Relaxed structures: R-3m PtCoO2(0001) on P-3m1 Ta2C(0001)

9 cells of PtCoO2(0001) on 7 of Ta2C(0001), with [11-20] along [5-4-10]; the film is strained by −2.8% and −2.8% in the plane and +1.3% along its normal. The learned potential PET-MAD placed the film on the substrate, for up to three pairs of terminations. DFT then relaxed up to 6 Å on each side of the interface, with the rest of the substrate held and the rest of the film rigid, and the same atoms of each slab alone.

The interface (21 C, 18 Co, 36 O, 18 Pt and 42 Ta atoms), relaxed in r2SCAN+rVV10:
135
Lattice="-1.5513 8.0609 0 -6.2052 -5.3739 0 0 0 38.4" pbc="T T F"
Ta -6.204 -1.787 6.866
Ta -3.101 -1.787 6.866
Ta -4.653 0.9 6.866
Ta -1.55 0.9 6.866
Ta -6.204 3.587 6.866
Ta -3.101 3.587 6.866
Ta -1.55 6.274 6.866
C -6.201 -5.37 8.132
C -4.649 -2.683 8.132
C -6.201 0.004 8.132
C -3.098 0.004 8.132
C -4.649 2.691 8.132
C -1.547 2.691 8.132
C -3.098 5.378 8.132
Ta -6.2 -3.579 9.378
Ta -4.649 -0.892 9.378
Ta -1.546 -0.892 9.378
Ta -6.2 1.795 9.378
Ta -3.098 1.795 9.378
Ta -4.649 4.482 9.378
Ta -1.546 4.482 9.378
Ta -6.205 -1.791 11.793
Ta -3.103 -1.791 11.793
Ta -4.654 0.896 11.793
Ta -1.551 0.896 11.793
Ta -6.205 3.583 11.793
Ta -3.103 3.583 11.793
Ta -1.551 6.269 11.793
C -4.654 -2.687 13.046
C -6.205 0 13.046
C -3.103 0 13.046
C 0 0 13.046
C -4.654 2.687 13.046
C -1.551 2.687 13.046
C -3.103 5.374 13.046
Ta -6.205 -3.583 14.298
Ta -4.654 -0.896 14.298
Ta -1.551 -0.896 14.298
Ta -6.205 1.791 14.298
Ta -3.103 1.791 14.298
Ta -4.654 4.478 14.298
Ta -1.551 4.478 14.298
Ta -6.203 -1.793 16.739
Ta -3.126 -1.815 16.724
Ta -4.654 0.889 16.741
Ta -1.561 0.902 16.733
Ta -3.097 3.585 16.74
Ta -1.539 6.267 16.737
Ta -6.224 3.581 16.75
C -4.655 2.69 17.932
C -4.65 -2.711 18.015
C -6.193 0.025 17.992
C -3.102 -0.003 17.971
C -0.023 -0.002 18.004
C -1.582 2.698 17.979
C -3.098 5.37 17.969
Ta -6.27 -3.546 19.25
Ta -4.657 -0.931 19.249
Ta -1.586 -0.919 19.171
Ta -3.16 1.774 19.243
Ta -1.486 4.497 19.245
Ta -6.183 1.87 19.252
Ta -4.589 4.441 19.252
Pt -6.123 -1.725 21.418
Pt -4.51 2.748 21.431
Pt -5.46 -4.495 21.473
Pt -3.578 -2.458 21.474
Pt -3.928 0.171 21.475
Pt -6.663 0.85 21.504
Pt -1.845 1.871 21.476
Pt -2.629 4.599 21.498
Pt -1.375 -0.785 21.592
O -5.565 -4.396 23.686
O -3.504 -2.59 23.681
O -6.088 -1.706 23.654
O -4.007 0.088 23.685
O -6.607 0.974 23.697
O -1.938 1.877 23.684
O -4.53 2.771 23.662
O -2.471 4.571 23.695
O -1.427 -0.809 23.764
Co -5.052 -2.897 24.662
Co -2.985 -1.106 24.694
Co -5.565 -0.214 24.666
Co -0.91 0.687 24.694
Co -3.497 1.582 24.67
Co -6.081 2.473 24.672
Co -1.429 3.372 24.666
Co -4.02 4.265 24.671
Co -1.946 6.054 24.702
O -6.597 -3.184 25.681
O -4.543 -1.41 25.681
O -7.108 -0.52 25.683
O -2.467 0.393 25.692
O -5.046 1.277 25.679
O -7.626 2.18 25.693
O -2.981 3.076 25.679
O -5.572 3.97 25.677
O -3.506 5.751 25.693
Pt -6.599 -3.193 27.692
Pt -4.53 -1.401 27.692
Pt -7.116 -0.506 27.692
Pt -2.462 0.39 27.692
Pt -5.047 1.285 27.692
Pt -7.633 2.181 27.692
Pt -2.979 3.077 27.692
Pt -5.564 3.972 27.692
Pt -3.496 5.764 27.692
O -6.596 -3.19 29.661
O -4.527 -1.399 29.661
O -7.113 -0.503 29.661
O -2.459 0.393 29.661
O -5.044 1.288 29.661
O -7.63 2.184 29.661
O -2.976 3.08 29.661
O -5.561 3.975 29.661
O -3.493 5.767 29.661
Co -5.562 -4.385 30.699
Co -3.494 -2.594 30.699
Co -6.079 -1.698 30.699
Co -1.425 -0.803 30.699
Co -4.011 0.093 30.699
Co -6.596 0.989 30.699
Co -1.942 1.884 30.699
Co -4.528 2.78 30.699
Co -2.459 4.571 30.699
O -5.045 -2.892 31.605
O -2.977 -1.101 31.605
O -5.562 -0.205 31.605
O -0.908 0.69 31.605
O -3.494 1.586 31.605
O -6.079 2.482 31.605
O -1.425 3.377 31.605
O -4.011 4.273 31.605
O -1.943 6.064 31.605

The strained slab of R-3m PtCoO2(0001) alone (18 Co, 36 O and 18 Pt atoms), relaxed in r2SCAN+rVV10:
72
Lattice="-1.5513 8.0609 0 -6.2052 -5.3739 0 0 0 24" pbc="T T F"
Pt -5.573 -4.399 7.002
Pt -3.504 -2.607 7.002
Pt -6.09 -1.712 7.002
Pt -1.436 -0.816 7.002
Pt -4.021 0.079 7.002
Pt -6.607 0.975 7.002
Pt -1.953 1.871 7.002
Pt -4.538 2.766 7.002
Pt -2.47 4.558 7.002
O -5.566 -4.382 9.106
O -3.498 -2.591 9.106
O -6.083 -1.695 9.106
O -1.429 -0.8 9.106
O -4.015 0.096 9.106
O -6.6 0.991 9.106
O -1.946 1.887 9.106
O -4.532 2.783 9.106
O -2.464 4.574 9.106
Co -5.049 -2.889 10.098
Co -2.98 -1.098 10.098
Co -5.566 -0.202 10.098
Co -0.912 0.693 10.098
Co -3.498 1.589 10.098
Co -6.083 2.485 10.098
Co -1.429 3.38 10.098
Co -4.015 4.276 10.098
Co -1.946 6.067 10.098
O -6.601 -3.189 11.11
O -4.532 -1.398 11.11
O -7.118 -0.502 11.11
O -2.464 0.394 11.11
O -5.049 1.289 11.11
O -7.635 2.185 11.11
O -2.981 3.081 11.11
O -5.566 3.976 11.11
O -3.498 5.768 11.11
Pt -6.599 -3.188 13.123
Pt -4.531 -1.397 13.123
Pt -7.117 -0.501 13.123
Pt -2.462 0.394 13.123
Pt -5.048 1.29 13.123
Pt -7.634 2.186 13.123
Pt -2.98 3.081 13.123
Pt -5.565 3.977 13.123
Pt -3.497 5.768 13.123
O -6.596 -3.185 15.091
O -4.528 -1.394 15.091
O -7.114 -0.498 15.091
O -2.459 0.397 15.091
O -5.045 1.293 15.091
O -7.631 2.189 15.091
O -2.977 3.084 15.091
O -5.562 3.98 15.091
O -3.494 5.771 15.091
Co -5.563 -4.38 16.13
Co -3.495 -2.589 16.13
Co -6.08 -1.694 16.13
Co -1.426 -0.798 16.13
Co -4.012 0.098 16.13
Co -6.597 0.993 16.13
Co -1.943 1.889 16.13
Co -4.529 2.785 16.13
Co -2.46 4.576 16.13
O -5.046 -2.888 17.036
O -2.978 -1.096 17.036
O -5.563 -0.201 17.036
O -0.909 0.695 17.036
O -3.495 1.591 17.036
O -6.08 2.486 17.036
O -1.426 3.382 17.036
O -4.012 4.278 17.036
O -1.943 6.069 17.036
